Relaxed structures: In0.3125Ga0.6875As0.75Sb0.25/In0.25Al0.75As on In0.25Al0.75As(001)

Each layer is strained to the substrate's lattice, and an alloy is one quasirandom cell.

A superlattice of the two layers (Al17As42Ga15In16Sb6), relaxed in r2SCAN:
96
Lattice="8.1614 0 0 0 8.1614 0 0 0 35.3721" pbc="T T T"
Ga 4.132 0.002 0.693
Ga 0.021 4.09 0.718
Ga 4.061 4.057 0.745
In 8.097 8.141 0.771
As 2.166 0.024 2.097
As 2.043 4.042 2.111
Sb 6.118 4.14 2.325
As 5.972 8.098 2.281
In 2.16 6.137 3.663
In 2.091 2.003 3.772
Ga 5.97 6.244 3.835
In 6.084 1.918 3.938
Sb 8.104 6.271 5.275
As 0.051 1.842 5.39
As 4.111 6.179 5.41
As 4.04 2.013 5.515
In 8.158 3.997 6.767
Ga 4.09 4.119 6.752
Ga 4.071 8.159 6.939
Ga 0.013 0.033 7.015
As 2.055 0.008 8.383
As 6.109 0.017 8.386
Sb 2.139 4.098 8.433
Sb 6.025 4.082 8.441
Ga 2.076 1.939 9.885
Ga 6.083 1.947 9.9
Ga 2.065 6.248 9.878
Ga 6.094 6.232 9.889
As 0.002 2.066 11.231
As 0.012 6.115 11.214
As 4.077 1.958 11.315
As 4.065 6.211 11.307
Ga 0.067 4.102 12.609
Ga 4.01 4.079 12.563
Ga 4.081 0.009 12.806
In 8.138 8.156 12.832
As 2.069 4.067 14.027
Sb 6.085 4.152 14.11
As 2.146 0.033 14.254
As 5.994 8.107 14.316
In 2.172 6.065 15.705
Ga 5.975 6.162 15.75
In 2.092 2.117 15.793
In 6.081 2.028 15.851
Sb 8.066 6.033 17.242
As 0.011 2.143 17.358
As 4.171 6.11 17.395
As 4.081 2.056 17.491
Al 4.134 4.097 18.829
Al 4.123 8.15 18.806
In 8.132 0.057 18.875
Al 8.102 4.012 18.88
As 2.048 4.093 20.122
As 2.164 8.152 20.227
As 6.104 4.057 20.336
As 6.007 0.018 20.393
Al 6.108 6.11 21.725
Al 6.089 2.047 21.789
In 2.078 2.069 21.758
In 2.052 6.094 21.775
As 8.075 2.038 23.237
As 4.203 6.107 23.243
As 8.042 6.119 23.217
As 4.175 2.047 23.302
Al 4.125 4.098 24.626
Al 8.114 4.091 24.606
Al 4.125 8.136 24.625
Al 8.119 8.147 24.606
As 2.044 4.176 25.914
As 2.037 8.058 25.929
As 6.114 4.078 26.044
As 6.128 8.157 26.059
In 2.061 2.043 27.425
Al 6.111 2.047 27.421
Al 2.055 6.107 27.418
Al 6.113 6.107 27.424
As 8.154 6.023 28.768
As 4.097 6.125 28.841
As 4.201 2.024 28.931
As 8.052 2.127 28.861
Al 4.123 4.092 30.25
Al 8.111 4.099 30.277
Al 4.141 8.137 30.292
In 8.094 8.131 30.302
As 2.048 4.07 31.533
As 2.14 0.003 31.647
As 6.1 4.1 31.734
As 6.014 8.137 31.888
In 2.064 2.069 33.195
Al 6.097 2.085 33.179
In 2.084 6.085 33.168
Al 6.088 6.067 33.224
As 8.055 2.122 34.64
As 8.087 6.029 34.617
As 4.19 2.057 34.704
As 4.165 6.086 34.731
